Relaxed structures: La2PtAl6Si4

Films of La2PtAl6Si4 with (10-11) faces were cut to different thicknesses. Each has the bulk's composition, and bare surfaces. Indices refer to the conventional cell of the ordered crystal (R-3m). The in-plane lattice was held at the bulk's, and all atoms relaxed.

The (10-11) surface of La2PtAl6Si4 (R-3m), 3.6 Å film, relaxed in r2SCAN:
13
Lattice="17.879 0.0219 0 -0.4966 4.1626 0 0 0 16.1253" pbc="T T F"
Si 2.434 0.29 5.744
Al 0.29 0.035 6.837
Al 1.839 2.33 7.124
Al 7.901 0.942 7.569
La 4.602 0.549 7.667
Si 10.356 1.235 8.055
Pt 17.38 2.073 8.063
Si 6.525 2.889 8.07
La 12.279 3.576 8.458
Al 8.98 3.182 8.557
Al 15.042 1.794 9.002
Al 16.591 4.09 9.289
Si 14.446 3.834 10.381

The (10-11) surface of La2PtAl6Si4 (R-3m), 3.6 Å film, relaxed in PBEsol:
13
Lattice="17.643 0.0023 0 -0.4945 4.1456 0 0 0 16.1253" pbc="T T F"
Si 2.389 0.285 5.716
Al 0.23 0.027 6.801
Al 1.827 2.32 7.123
Al 7.785 0.929 7.547
La 4.541 0.542 7.629
Si 10.255 1.223 8.038
Pt 17.148 2.046 8.063
Si 6.399 2.866 8.087
La 12.113 3.547 8.496
Al 8.868 3.16 8.579
Al 14.826 1.769 9.002
Al 16.423 4.061 9.324
Si 14.264 3.804 10.409

The (10-11) surface of La2PtAl6Si4 (R-3m), 7.2 Å film, relaxed in r2SCAN:
26
Lattice="17.879 0.0219 0 -0.4966 4.1626 0 0 0 19.7343" pbc="T T F"
Si 2.874 0.343 6.682
La 12.246 3.572 6.924
Al 0.534 0.064 7.186
Al 8.14 0.971 7.716
Si 10.529 1.256 7.801
Al 1.916 2.339 7.934
Al 14.665 1.749 8.127
Pt 17.176 2.049 8.158
Si 6.811 2.923 8.27
Al 9.404 3.233 8.945
La 4.805 0.573 8.963
Al 16.107 4.032 9.313
Si 13.585 3.731 9.422
Si 2.797 2.445 10.312
Al 0.275 2.144 10.422
La 12.074 1.44 10.771
Al 6.977 2.943 10.79
Si 9.57 3.253 11.464
Al 2.213 0.264 11.607
Pt 17.085 4.149 11.576
Al 14.465 3.836 11.8
Si 6.349 0.757 11.933
Al 8.738 1.042 12.019
Al 16.344 1.95 12.548
La 4.136 2.604 12.81
Si 14.004 1.671 13.052

The (10-11) surface of La2PtAl6Si4 (R-3m), 7.2 Å film, relaxed in PBEsol:
26
Lattice="17.643 0.0023 0 -0.4945 4.1456 0 0 0 19.7343" pbc="T T F"
Si 2.905 0.347 6.722
La 12.058 3.541 6.894
Al 0.546 0.065 7.17
Al 8.023 0.957 7.767
Si 10.428 1.244 7.774
Al 1.943 2.334 7.978
Al 14.448 1.724 8.095
Pt 16.956 2.023 8.146
Si 6.682 2.899 8.284
Al 9.316 3.214 8.941
La 4.783 0.571 9.048
Al 15.89 3.998 9.313
Si 13.364 3.697 9.383
Al 0.269 2.134 10.422
Si 2.794 2.436 10.351
La 11.87 1.416 10.686
Al 6.842 2.919 10.794
Si 9.477 3.233 11.45
Al 2.205 0.263 11.639
Pt 16.845 4.112 11.588
Al 14.215 3.798 11.757
Si 6.225 0.743 11.96
Al 8.63 1.029 11.967
Al 16.107 1.921 12.565
La 4.101 2.592 12.84
Si 13.748 1.64 13.012

The (10-11) surface of La2PtAl6Si4 (R-3m), 10.8 Å film, relaxed in r2SCAN:
39
Lattice="17.879 0.0219 0 -0.4966 4.1626 0 0 0 23.3432" pbc="T T F"
La 12.203 3.567 6.696
Si 3.021 0.36 6.89
Al 0.672 0.08 7.252
Si 10.398 1.24 7.448
Al 8.012 0.956 7.728
Al 14.728 1.757 7.907
Pt 17.234 2.056 8.124
Al 1.982 2.347 8.15
Si 6.794 2.921 8.476
Al 9.412 3.234 8.762
Si 13.614 3.735 9.189
Al 16.136 4.036 9.24
La 4.816 0.575 9.276
La 11.982 1.429 10.269
Al 0.115 2.125 10.485
Si 2.69 2.432 10.593
Al 7.239 2.974 10.957
Si 9.747 3.274 11.3
Al 14.346 3.822 11.604
Al 2.033 0.243 11.739
Pt 16.881 4.125 11.672
Si 6.632 0.791 12.043
Al 9.14 1.09 12.386
Si 13.689 1.633 12.75
Al 16.264 1.94 12.858
La 4.397 2.635 13.075
Al 0.243 0.029 14.103
La 11.563 3.49 14.067
Si 2.765 0.33 14.154
Al 6.967 0.831 14.581
Si 9.585 1.143 14.867
Al 14.397 1.717 15.194
Pt 17.024 2.031 15.219
Al 1.651 2.308 15.436
Al 8.367 3.109 15.615
Si 5.981 2.824 15.896
Al 15.707 3.985 16.092
Si 13.358 3.704 16.453
La 4.176 0.498 16.647

The (10-11) surface of La2PtAl6Si4 (R-3m), 10.8 Å film, relaxed in PBEsol:
39
Lattice="17.643 0.0023 0 -0.4945 4.1456 0 0 0 23.3432" pbc="T T F"
La 12.019 3.536 6.686
Si 3.064 0.365 6.935
Al 0.697 0.083 7.24
Si 10.278 1.226 7.423
Al 7.889 0.941 7.76
Al 14.521 1.732 7.881
Pt 17.026 2.031 8.116
Al 2.018 2.343 8.193
Si 6.661 2.897 8.491
Al 9.311 3.213 8.752
Si 13.408 3.702 9.162
Al 15.927 4.002 9.241
La 4.792 0.572 9.37
La 11.805 1.408 10.231
Al 0.131 2.118 10.489
Si 2.699 2.424 10.632
Al 7.118 2.951 10.964
Si 9.636 3.252 11.281
Al 14.113 3.786 11.576
Pt 16.653 4.089 11.672
Al 2.045 0.244 11.767
Si 6.523 0.778 12.062
Al 9.04 1.078 12.38
Si 13.459 1.606 12.711
Al 16.027 1.912 12.854
La 4.354 2.622 13.112
La 11.366 3.458 13.974
Al 0.232 0.028 14.102
Si 2.751 0.328 14.181
Al 6.848 0.817 14.591
Si 9.497 1.133 14.852
Al 14.141 1.687 15.151
Pt 16.775 2.001 15.227
Al 1.637 2.298 15.462
Al 8.269 3.089 15.583
Si 5.88 2.804 15.92
Al 15.461 3.947 16.103
Si 13.095 3.664 16.409
La 4.14 0.494 16.657
